Relaxed structures: F-43m TmNiSb(110) on R-3c LaAlO3(10-14)

3 cells of TmNiSb(110) on 2 of LaAlO3(10-14), with [1-1-2] along [20-2-1]; the film is strained by −0.9% and −1.0% in the plane and +0.8% along its normal. The learned potential PET-MAD placed the film on the substrate, for up to three pairs of terminations. DFT then relaxed up to 6 Å on each side of the interface, with the rest of the substrate held and the rest of the film rigid, and the same atoms of each slab alone.

The interface (28 Al, 28 La, 30 Ni, 84 O, 30 Sb and 30 Tm atoms), relaxed in r2SCAN+rVV10:
230
Lattice="0 7.5583 0 -10.6992 0 0 0 0 53.76" pbc="T T F"
O -9.023 3.75 6.717
O -3.673 3.75 6.717
O -7.03 7.53 6.719
O -1.681 7.53 6.719
O -10.662 1.844 7.691
La -8.033 1.843 7.667
O -5.313 1.844 7.691
La -2.683 1.843 7.667
La -8.016 5.625 7.667
O -5.384 5.625 7.689
La -2.667 5.625 7.667
O -0.035 5.625 7.689
Al -10.488 3.741 7.808
Al -5.138 3.741 7.808
Al -5.562 7.52 7.809
Al -0.212 7.52 7.809
O -6.793 3.704 8.818
O -1.443 3.704 8.818
O -9.258 7.483 8.823
O -3.909 7.483 8.823
O -6.54 0.001 9.319
O -1.19 0.001 9.319
O -9.511 3.781 9.317
O -4.161 3.781 9.317
La -10.692 1.851 10.422
O -8.101 1.855 10.395
La -5.343 1.851 10.422
O -2.752 1.855 10.395
Al -8.023 3.744 10.4
Al -2.673 3.744 10.4
O -7.946 5.633 10.396
La -5.358 5.63 10.422
O -2.597 5.633 10.396
La -0.008 5.63 10.422
Al -8.027 7.523 10.402
Al -2.677 7.523 10.402
O -6.571 3.674 11.614
O -1.222 3.674 11.614
O -9.477 7.453 11.615
O -4.128 7.453 11.615
O -6.819 0.045 11.882
O -1.47 0.045 11.882
O -9.23 3.824 11.883
O -3.88 3.824 11.883
O -10.549 1.861 13.076
La -8.024 1.861 13.076
O -5.199 1.861 13.076
La -2.675 1.861 13.076
Al -5.35 3.75 13.076
Al 0 3.75 13.076
La -8.024 5.64 13.076
O -5.5 5.64 13.076
La -2.675 5.64 13.076
O -0.15 5.64 13.076
Al -5.35 7.53 13.076
Al 0 7.53 13.076
O -6.762 3.647 14.336
O -1.413 3.647 14.336
O -9.287 7.427 14.336
O -3.937 7.427 14.336
O -6.612 0.081 14.486
O -1.262 0.081 14.486
O -9.437 3.861 14.486
O -4.087 3.861 14.486
O -8.175 1.868 15.746
La -5.35 1.868 15.746
O -2.825 1.868 15.746
La 0 1.868 15.746
Al -8.024 3.758 15.746
Al -2.675 3.758 15.746
O -7.874 5.647 15.746
La -5.35 5.647 15.746
O -2.524 5.647 15.746
La 0 5.647 15.746
Al -8.024 7.537 15.746
Al -2.675 7.537 15.746
O -6.612 3.655 17.006
O -1.262 3.655 17.006
O -9.437 7.434 17.006
O -4.087 7.434 17.006
O -6.762 0.089 17.156
O -1.413 0.089 17.156
O -9.287 3.868 17.156
O -3.937 3.868 17.156
O -10.549 1.875 18.416
La -8.024 1.875 18.416
O -5.199 1.875 18.416
La -2.675 1.875 18.416
Al -5.35 3.765 18.416
Al 0 3.765 18.416
La -8.024 5.654 18.416
O -5.5 5.654 18.416
La -2.675 5.654 18.416
O -0.15 5.654 18.416
Al -5.35 7.544 18.416
Al 0 7.544 18.416
O -6.828 3.719 19.599
O -3.865 7.455 19.582
O -1.425 3.688 19.676
O -9.27 7.454 19.679
O -6.586 0.029 19.883
O -1.213 0.069 19.889
O -9.489 3.85 19.906
O -4.112 3.854 19.866
O -8.108 1.88 21.031
La -5.367 1.891 21.045
La -5.363 5.669 21.034
Al -8.051 0.013 21.148
La -10.677 1.885 21.116
O -2.751 1.884 21.063
Al -8.035 3.741 21.081
Al -2.65 3.766 21.111
O -2.533 5.658 21.107
La -0.005 5.68 21.133
Al -2.674 7.557 21.061
O -8.033 5.656 21.168
O -6.563 3.755 22.149
O -4.181 7.521 22.103
O -9.5 0.049 22.366
O -1.205 3.637 22.385
O -3.866 3.846 22.601
O -6.855 0.062 22.653
O -1.432 0.068 22.684
O -9.274 3.637 22.763
Al -5.246 0.011 23.585
O -5.306 1.927 23.551
Al -5.448 3.806 23.564
O -5.381 5.69 23.578
La -2.733 1.872 23.734
O -0.043 5.638 23.746
La -7.995 5.567 23.754
La -2.684 5.73 23.787
Al -0.154 3.767 23.917
Al -10.508 7.489 23.891
La -7.956 1.896 24.032
O -0.012 1.785 24.279
O -3.815 7.544 24.626
O -6.792 3.843 24.718
O -8.918 7.422 25.036
O -1.719 3.642 25.116
Ni -3.383 0.991 26.304
Tm -0.474 1.909 26.577
Ni -6.382 4.285 26.592
Sb -5.687 1.706 26.739
Sb -9.184 4.28 26.748
Tm -3.33 3.879 26.804
Sb -1.841 6.657 26.8
Tm -7.423 6.843 26.846
Ni -10.043 6.952 26.773
Sb -5.414 5.54 28.822
Sb -9.114 0.598 28.938
Tm -3.635 0.612 28.903
Tm -7.265 3.077 28.93
Ni -6.382 0.496 28.971
Ni -9.943 3.054 28.963
Ni -2.808 5.57 29.004
Tm -0.088 5.622 29.013
Sb -1.82 3.117 29.163
Ni -6.368 4.309 31.143
Tm -7.242 6.825 31.149
Sb -5.473 1.78 31.166
Ni -2.804 1.796 31.221
Tm -0.1 1.789 31.227
Sb -9.028 4.307 31.18
Tm -3.717 4.335 31.197
Ni -9.918 6.844 31.196
Sb -1.925 6.845 31.189
Sb -9.034 0.539 33.394
Ni -6.362 0.54 33.395
Tm -3.682 0.547 33.394
Ni -9.928 3.059 33.395
Tm -7.248 3.066 33.394
Sb -1.901 3.058 33.394
Sb -5.468 5.577 33.394
Ni -2.795 5.579 33.395
Tm -0.116 5.586 33.394
Sb -5.468 1.798 35.614
Ni -2.795 1.8 35.615
Tm -0.116 1.807 35.615
Sb -9.034 4.318 35.614
Ni -6.362 4.319 35.615
Tm -3.682 4.326 35.615
Ni -9.928 6.838 35.615
Tm -7.248 6.846 35.615
Sb -1.901 6.837 35.614
Sb -9.034 0.539 37.836
Ni -6.362 0.54 37.837
Tm -3.682 0.547 37.836
Ni -9.928 3.059 37.837
Tm -7.248 3.066 37.836
Sb -1.901 3.058 37.836
Sb -5.468 5.577 37.836
Ni -2.795 5.579 37.837
Tm -0.116 5.586 37.836
Sb -5.468 1.798 40.056
Ni -2.795 1.8 40.057
Tm -0.116 1.807 40.057
Sb -9.034 4.318 40.056
Ni -6.362 4.319 40.057
Tm -3.682 4.326 40.057
Ni -9.928 6.838 40.057
Tm -7.248 6.846 40.057
Sb -1.901 6.837 40.056
Sb -9.034 0.539 42.278
Ni -6.362 0.54 42.279
Tm -3.682 0.547 42.278
Ni -9.928 3.059 42.279
Tm -7.248 3.066 42.278
Sb -1.901 3.058 42.278
Sb -5.468 5.577 42.278
Ni -2.795 5.579 42.279
Tm -0.116 5.586 42.278
Ni -2.811 1.775 44.54
Tm -0.114 1.807 44.533
Ni -6.377 4.294 44.54
Tm -3.681 4.326 44.533
Ni -9.944 6.814 44.54
Tm -7.247 6.846 44.533
Sb -5.462 1.809 44.557
Sb -9.029 4.328 44.557
Sb -1.896 6.847 44.557
Ni -6.4 0.482 46.626
Ni -9.966 3.001 46.626
Ni -2.834 5.521 46.626
Tm -3.654 0.588 46.83
Tm -7.221 3.107 46.83
Tm -0.088 5.626 46.83
Sb -9.004 0.58 46.883
Sb -1.871 3.1 46.883
Sb -5.437 5.619 46.883

The strained slab of F-43m TmNiSb(110) alone (30 Ni, 30 Sb and 30 Tm atoms), relaxed in r2SCAN+rVV10:
90
Lattice="0 7.5583 0 -10.6992 0 0 0 0 33.6" pbc="T T F"
Sb -5.485 1.744 6.741
Sb -9.052 4.264 6.741
Sb -1.919 6.783 6.741
Tm -0.136 1.744 6.868
Tm -3.703 4.264 6.868
Tm -7.269 6.783 6.868
Ni -2.834 1.711 7.035
Ni -6.4 4.231 7.035
Ni -9.966 6.75 7.035
Sb -9.045 0.495 9.049
Tm -3.703 0.488 9.042
Tm -7.269 3.007 9.042
Sb -1.913 3.014 9.049
Sb -5.479 5.534 9.049
Tm -0.136 5.527 9.042
Ni -6.416 0.437 9.065
Ni -9.982 2.957 9.065
Ni -2.849 5.476 9.065
Sb -5.494 1.735 11.271
Ni -2.815 1.745 11.277
Tm -0.142 1.741 11.27
Sb -9.061 4.255 11.271
Ni -6.381 4.264 11.277
Tm -3.709 4.26 11.27
Ni -9.947 6.784 11.277
Tm -7.275 6.78 11.27
Sb -1.928 6.774 11.271
Sb -9.056 0.481 13.484
Ni -6.384 0.482 13.485
Tm -3.705 0.489 13.485
Ni -9.951 3.002 13.485
Tm -7.271 3.008 13.485
Sb -1.924 3 13.484
Sb -5.49 5.519 13.484
Ni -2.818 5.521 13.485
Tm -0.138 5.528 13.485
Sb -5.49 1.74 15.705
Ni -2.818 1.742 15.706
Tm -0.138 1.749 15.706
Sb -9.056 4.26 15.705
Ni -6.384 4.261 15.706
Tm -3.705 4.268 15.706
Ni -9.951 6.781 15.706
Tm -7.271 6.788 15.706
Sb -1.924 6.779 15.705
Sb -9.056 0.481 17.926
Ni -6.384 0.482 17.927
Tm -3.705 0.489 17.927
Ni -9.951 3.002 17.927
Tm -7.271 3.008 17.927
Sb -1.924 3 17.926
Sb -5.49 5.519 17.926
Ni -2.818 5.521 17.927
Tm -0.138 5.528 17.927
Sb -5.49 1.74 20.147
Ni -2.818 1.742 20.148
Tm -0.138 1.749 20.148
Sb -9.056 4.26 20.147
Ni -6.384 4.261 20.148
Tm -3.705 4.268 20.148
Ni -9.951 6.781 20.148
Tm -7.271 6.788 20.148
Sb -1.924 6.779 20.147
Sb -9.056 0.481 22.368
Ni -6.384 0.482 22.369
Tm -3.705 0.489 22.369
Ni -9.951 3.002 22.369
Tm -7.271 3.008 22.369
Sb -1.924 3 22.368
Sb -5.49 5.519 22.368
Ni -2.818 5.521 22.369
Tm -0.138 5.528 22.369
Ni -2.834 1.717 24.631
Tm -0.137 1.749 24.623
Sb -5.485 1.751 24.648
Ni -6.4 4.236 24.631
Sb -9.052 4.27 24.648
Tm -3.703 4.269 24.623
Ni -9.966 6.756 24.631
Tm -7.27 6.788 24.623
Sb -1.919 6.79 24.648
Ni -6.423 0.424 26.717
Ni -9.989 2.943 26.717
Ni -2.856 5.463 26.717
Tm -3.677 0.53 26.921
Tm -7.243 3.049 26.921
Tm -0.111 5.569 26.921
Sb -9.026 0.522 26.974
Sb -1.894 3.042 26.974
Sb -5.46 5.561 26.974

The interface (28 Al, 28 La, 30 Ni, 84 O, 30 Sb and 30 Tm atoms), relaxed in r2SCAN+rVV10:
230
Lattice="0 7.5583 0 -10.6992 0 0 0 0 53.76" pbc="T T F"
O -6.368 3.742 6.641
O -1.018 3.742 6.641
O -6.383 7.544 6.685
O -1.034 7.544 6.685
O -8.215 1.871 7.549
O -2.865 1.871 7.549
La -5.407 1.87 7.642
La -0.058 1.87 7.642
O -8.096 5.635 7.609
La -5.431 5.641 7.606
O -2.747 5.635 7.609
La -0.081 5.641 7.606
Al -7.858 3.738 7.732
Al -2.508 3.738 7.732
Al -7.878 7.549 7.754
Al -2.529 7.549 7.754
O -9.45 7.492 8.831
O -4.1 7.492 8.831
O -9.392 3.794 8.907
O -4.043 3.794 8.907
O -6.826 0.053 9.225
O -1.476 0.053 9.225
O -6.765 3.668 9.158
O -1.415 3.668 9.158
Al -5.355 3.751 10.348
Al -0.006 3.751 10.348
La -8.053 5.626 10.345
O -5.439 5.645 10.328
La -2.703 5.626 10.345
O -0.089 5.645 10.328
Al -10.692 7.535 10.347
Al -5.343 7.535 10.347
O -10.573 1.863 10.367
La -8.053 1.879 10.392
O -5.223 1.863 10.367
La -2.703 1.879 10.392
O -9.265 7.44 11.589
O -3.915 7.44 11.589
O -6.688 3.67 11.702
O -1.338 3.67 11.702
O -9.368 3.849 11.691
O -4.018 3.849 11.691
O -6.576 0.06 11.809
O -1.226 0.06 11.809
O -8.175 1.868 13.023
La -5.35 1.868 13.023
O -2.825 1.868 13.023
La 0 1.868 13.023
Al -8.024 3.758 13.023
Al -2.675 3.758 13.023
O -7.874 5.647 13.023
La -5.35 5.647 13.023
O -2.524 5.647 13.023
La 0 5.647 13.023
Al -8.024 7.537 13.023
Al -2.675 7.537 13.023
O -6.612 3.655 14.282
O -1.262 3.655 14.282
O -9.437 7.434 14.282
O -4.087 7.434 14.282
O -6.762 0.089 14.433
O -1.413 0.089 14.433
O -9.287 3.868 14.433
O -3.937 3.868 14.433
O -10.549 1.875 15.692
La -8.024 1.875 15.692
O -5.199 1.875 15.692
La -2.675 1.875 15.692
Al -5.35 3.765 15.692
Al 0 3.765 15.692
La -8.024 5.654 15.692
O -5.5 5.654 15.692
La -2.675 5.654 15.692
O -0.15 5.654 15.692
Al -5.35 7.544 15.692
Al 0 7.544 15.692
O -6.762 3.662 16.952
O -1.413 3.662 16.952
O -9.287 7.441 16.952
O -3.937 7.441 16.952
O -6.612 0.096 17.102
O -1.262 0.096 17.102
O -9.437 3.875 17.102
O -4.087 3.875 17.102
O -8.175 1.882 18.362
La -5.35 1.882 18.362
O -2.825 1.882 18.362
La 0 1.882 18.362
Al -8.024 3.772 18.362
Al -2.675 3.772 18.362
O -7.874 5.662 18.362
La -5.35 5.662 18.362
O -2.524 5.662 18.362
La 0 5.662 18.362
Al -8.024 7.551 18.362
Al -2.675 7.551 18.362
O -6.592 3.688 19.607
O -1.25 3.659 19.605
O -6.705 0.086 19.703
O -1.369 0.112 19.723
O -4.029 7.44 19.7
O -9.387 7.471 19.677
O -9.272 3.861 19.806
O -3.915 3.885 19.81
La -8.071 1.86 21.01
O -5.177 1.891 20.995
La -2.655 1.904 21.001
Al -5.354 3.785 21.049
Al -0.001 3.778 21.048
O -0.125 5.666 20.99
Al -5.374 7.551 21.038
Al -0.014 7.556 21.025
O -10.586 1.886 21.063
La -8.013 5.676 21.054
O -5.471 5.664 21.067
La -2.728 5.667 21.063
O -6.79 3.616 22.247
O -1.451 3.745 22.227
O -1.364 0.049 22.334
O -6.743 0.152 22.269
O -9.385 7.438 22.414
O -4.079 7.528 22.493
O -4.129 3.832 22.569
O -9.482 3.874 22.552
La -5.266 1.918 23.591
Al -7.975 3.702 23.633
O -7.886 5.657 23.624
Al -2.627 7.548 23.631
Al -7.921 0.036 23.66
O -8.384 1.849 23.674
O -2.724 1.928 23.708
Al -2.527 3.816 23.69
O -2.793 5.646 23.684
La -0.025 5.74 23.651
La -0.078 1.852 23.848
La -5.471 5.669 24.003
O -6.475 0.236 24.806
O -0.965 3.938 24.838
O -6.745 3.428 24.916
O -1.416 7.32 24.935
Ni -10.634 7.258 26.167
Tm -6.66 1.565 26.551
Ni -7.545 4.142 26.629
Tm -2.635 6.69 26.736
Tm -10.457 4.236 26.784
Sb -4.639 4.185 26.848
Sb -8.452 6.559 26.843
Ni -3.862 1.639 26.865
Sb -1.255 1.72 27.095
Sb -4.822 0.333 28.903
Sb -8.397 2.886 28.892
Tm -6.599 5.369 28.933
Tm -10.173 0.324 29.012
Ni -7.467 0.377 28.956
Ni -3.896 5.444 29.047
Tm -3.065 2.885 29.103
Ni -0.317 2.936 29.141
Sb -1.289 5.375 29.166
Tm -6.596 1.64 31.171
Ni -7.462 4.165 31.198
Sb -4.822 4.185 31.241
Sb -8.349 6.686 31.211
Tm -3.044 6.709 31.244
Ni -3.939 1.642 31.256
Sb -1.219 1.647 31.262
Tm -10.112 4.162 31.262
Ni -0.339 6.683 31.269
Tm -10.158 0.377 33.443
Ni -7.478 0.384 33.444
Sb -4.806 0.385 33.443
Sb -8.373 2.904 33.443
Tm -3.025 2.896 33.443
Ni -0.346 2.903 33.444
Tm -6.592 5.415 33.443
Ni -3.912 5.422 33.444
Sb -1.24 5.424 33.443
Tm -6.592 1.636 35.664
Ni -3.912 1.643 35.665
Sb -1.24 1.645 35.664
Tm -10.158 4.156 35.664
Ni -7.478 4.163 35.665
Sb -4.806 4.164 35.664
Sb -8.373 6.684 35.664
Tm -3.025 6.675 35.664
Ni -0.346 6.682 35.665
Tm -10.158 0.377 37.885
Ni -7.478 0.384 37.886
Sb -4.806 0.385 37.885
Sb -8.373 2.904 37.885
Tm -3.025 2.896 37.885
Ni -0.346 2.903 37.886
Tm -6.592 5.415 37.885
Ni -3.912 5.422 37.886
Sb -1.24 5.424 37.885
Tm -6.592 1.636 40.106
Ni -3.912 1.643 40.107
Sb -1.24 1.645 40.106
Tm -10.158 4.156 40.106
Ni -7.478 4.163 40.107
Sb -4.806 4.164 40.106
Sb -8.373 6.684 40.106
Tm -3.025 6.675 40.106
Ni -0.346 6.682 40.107
Tm -10.158 0.377 42.327
Ni -7.478 0.384 42.328
Sb -4.806 0.385 42.327
Sb -8.373 2.904 42.327
Tm -3.025 2.896 42.327
Ni -0.346 2.903 42.328
Tm -6.592 5.415 42.327
Ni -3.912 5.422 42.328
Sb -1.24 5.424 42.327
Tm -6.593 1.636 44.582
Sb -1.245 1.634 44.606
Ni -3.896 1.668 44.59
Tm -10.159 4.155 44.582
Ni -7.463 4.188 44.59
Sb -4.811 4.154 44.606
Sb -8.378 6.673 44.606
Tm -3.026 6.675 44.582
Ni -0.33 6.707 44.59
Ni -7.44 0.442 46.675
Ni -0.307 2.961 46.675
Ni -3.874 5.481 46.675
Tm -10.186 0.336 46.879
Sb -4.836 0.343 46.932
Sb -8.403 2.862 46.932
Tm -3.053 2.855 46.879
Tm -6.619 5.375 46.879
Sb -1.27 5.382 46.932

The interface (28 Al, 28 La, 30 Ni, 84 O, 30 Sb and 30 Tm atoms), relaxed in r2SCAN+rVV10:
230
Lattice="0 7.5583 0 -10.6992 0 0 0 0 53.76" pbc="T T F"
O -7.047 3.746 6.698
O -1.698 3.746 6.698
O -9.006 7.523 6.695
O -3.656 7.523 6.695
O -10.644 1.879 7.659
La -8.034 1.887 7.662
O -5.295 1.879 7.659
La -2.684 1.887 7.662
La -8.015 5.663 7.662
O -5.403 5.656 7.66
La -2.665 5.663 7.662
O -0.053 5.656 7.66
Al -5.57 3.759 7.782
Al -0.221 3.759 7.782
Al -10.479 7.539 7.782
Al -5.129 7.539 7.782
O -6.769 0.034 8.84
O -1.42 0.034 8.84
O -9.282 3.813 8.845
O -3.932 3.813 8.845
O -6.559 3.696 9.272
O -1.21 3.696 9.272
O -9.491 7.476 9.271
O -4.142 7.476 9.271
La -10.697 1.863 10.41
O -8.128 1.865 10.389
La -5.348 1.863 10.41
O -2.779 1.865 10.389
Al -8.01 3.753 10.394
Al -2.66 3.753 10.394
O -7.919 5.645 10.387
La -5.352 5.641 10.411
O -2.57 5.645 10.387
La -0.003 5.641 10.411
Al -8.039 7.532 10.393
Al -2.69 7.532 10.393
O -6.644 0.058 11.684
O -1.294 0.058 11.684
O -9.403 3.838 11.686
O -4.054 3.838 11.686
O -6.74 3.661 11.794
O -1.391 3.661 11.794
O -9.307 7.439 11.795
O -3.958 7.439 11.795
O -10.549 1.861 13.069
La -8.024 1.861 13.069
O -5.199 1.861 13.069
La -2.675 1.861 13.069
Al -5.35 3.75 13.069
Al 0 3.75 13.069
La -8.024 5.64 13.069
O -5.5 5.64 13.069
La -2.675 5.64 13.069
O -0.15 5.64 13.069
Al -5.35 7.53 13.069
Al 0 7.53 13.069
O -6.762 3.647 14.329
O -1.413 3.647 14.329
O -9.287 7.427 14.329
O -3.937 7.427 14.329
O -6.612 0.081 14.479
O -1.262 0.081 14.479
O -9.437 3.861 14.479
O -4.087 3.861 14.479
O -8.175 1.868 15.739
La -5.35 1.868 15.739
O -2.825 1.868 15.739
La 0 1.868 15.739
Al -8.024 3.758 15.739
Al -2.675 3.758 15.739
O -7.874 5.647 15.739
La -5.35 5.647 15.739
O -2.524 5.647 15.739
La 0 5.647 15.739
Al -8.024 7.537 15.739
Al -2.675 7.537 15.739
O -6.612 3.655 16.998
O -1.262 3.655 16.998
O -9.437 7.434 16.998
O -4.087 7.434 16.998
O -6.762 0.089 17.149
O -1.413 0.089 17.149
O -9.287 3.868 17.149
O -3.937 3.868 17.149
O -10.549 1.875 18.408
La -8.024 1.875 18.408
O -5.199 1.875 18.408
La -2.675 1.875 18.408
Al -5.35 3.765 18.408
Al 0 3.765 18.408
La -8.024 5.654 18.408
O -5.5 5.654 18.408
La -2.675 5.654 18.408
O -0.15 5.654 18.408
Al -5.35 7.544 18.408
Al 0 7.544 18.408
O -9.294 3.831 19.647
O -1.393 0.102 19.679
O -6.683 0.088 19.758
O -6.645 3.672 19.792
O -1.316 3.654 19.797
O -4.005 3.844 19.765
O -9.376 7.483 19.777
O -4.049 7.457 19.808
La -10.679 1.878 21.027
Al -8.041 3.783 21.048
O -7.916 5.65 21.04
O -2.569 5.651 21.049
La -0.012 5.656 21.041
O -8.042 1.874 21.119
La -5.365 1.877 21.115
Al -2.713 3.784 21.147
La -5.341 5.649 21.12
Al -7.975 7.525 21.117
Al -2.661 7.516 21.072
O -2.852 1.865 21.159
O -9.527 3.815 22.109
O -1.239 0.051 22.191
O -4.104 3.92 22.415
O -6.561 7.476 22.398
O -1.466 3.72 22.621
O -9.239 7.499 22.553
O -6.747 3.806 22.65
O -3.938 7.349 22.735
Al -0.095 0.01 23.56
O -10.613 1.868 23.589
Al -10.566 3.757 23.602
O -0.026 5.679 23.57
La -8.031 1.945 23.74
O -5.309 1.861 23.743
La -2.654 1.768 23.752
La -8.092 5.597 23.824
Al -5.141 3.717 23.89
Al -5.524 7.549 23.915
La -2.563 5.658 23.989
O -5.416 5.571 24.292
O -9.105 3.753 24.588
O -1.423 0.075 24.738
O -3.559 3.687 25.064
O -7.146 7.503 25.072
Ni -1.014 0.492 26.602
Tm -5.589 5.649 26.592
Tm -8.757 0.417 26.746
Sb -3.805 0.512 26.758
Sb -7.233 3.063 26.779
Ni -4.676 3.113 26.828
Tm -2.045 3.098 26.823
Sb -0.135 5.453 26.774
Ni -8.225 5.441 27.088
Sb -0.137 1.703 28.853
Tm -1.932 6.788 28.907
Ni -8.185 1.692 29.002
Tm -5.496 1.785 28.983
Tm -9.082 4.23 29.044
Ni -1.076 4.229 28.997
Sb -3.773 4.316 28.962
Sb -7.243 6.777 29.048
Ni -4.63 6.795 28.975
Tm -9.09 0.487 31.185
Sb -3.717 0.477 31.171
Ni -1.053 0.475 31.151
Sb -7.284 2.994 31.213
Ni -4.606 3.012 31.198
Tm -1.933 2.991 31.167
Ni -8.177 5.526 31.219
Tm -5.49 5.528 31.21
Sb -0.175 5.516 31.193
Ni -8.179 1.744 33.399
Sb -0.152 1.743 33.398
Tm -5.5 1.751 33.398
Tm -9.066 4.27 33.398
Sb -3.719 4.262 33.398
Ni -1.047 4.264 33.399
Sb -7.285 6.781 33.398
Ni -4.613 6.783 33.399
Tm -1.933 6.79 33.398
Tm -9.066 0.491 35.619
Sb -3.719 0.483 35.619
Ni -1.047 0.484 35.62
Sb -7.285 3.002 35.619
Ni -4.613 3.004 35.62
Tm -1.933 3.011 35.619
Ni -8.179 5.523 35.62
Tm -5.5 5.53 35.619
Sb -0.152 5.522 35.619
Ni -8.179 1.744 37.841
Sb -0.152 1.743 37.84
Tm -5.5 1.751 37.84
Tm -9.066 4.27 37.84
Sb -3.719 4.262 37.84
Ni -1.047 4.264 37.841
Sb -7.285 6.781 37.84
Ni -4.613 6.783 37.841
Tm -1.933 6.79 37.84
Tm -9.066 0.491 40.061
Sb -3.719 0.483 40.061
Ni -1.047 0.484 40.062
Sb -7.285 3.002 40.061
Ni -4.613 3.004 40.062
Tm -1.933 3.011 40.061
Ni -8.179 5.523 40.062
Tm -5.5 5.53 40.061
Sb -0.152 5.522 40.061
Ni -8.179 1.744 42.283
Sb -0.152 1.743 42.282
Tm -5.5 1.751 42.282
Tm -9.066 4.27 42.282
Sb -3.719 4.262 42.282
Ni -1.047 4.264 42.283
Sb -7.285 6.781 42.282
Ni -4.613 6.783 42.283
Tm -1.933 6.79 42.282
Tm -9.065 0.492 44.537
Ni -1.062 0.459 44.544
Ni -4.629 2.979 44.544
Tm -1.932 3.011 44.537
Ni -8.195 5.498 44.544
Tm -5.499 5.531 44.537
Sb -3.714 0.493 44.561
Sb -7.28 3.013 44.561
Sb -0.147 5.532 44.561
Ni -8.218 1.686 46.63
Ni -1.085 4.205 46.63
Ni -4.652 6.725 46.63
Tm -5.472 1.792 46.834
Tm -9.039 4.311 46.834
Tm -1.906 6.83 46.834
Sb -0.122 1.784 46.887
Sb -3.689 4.304 46.887
Sb -7.255 6.823 46.887
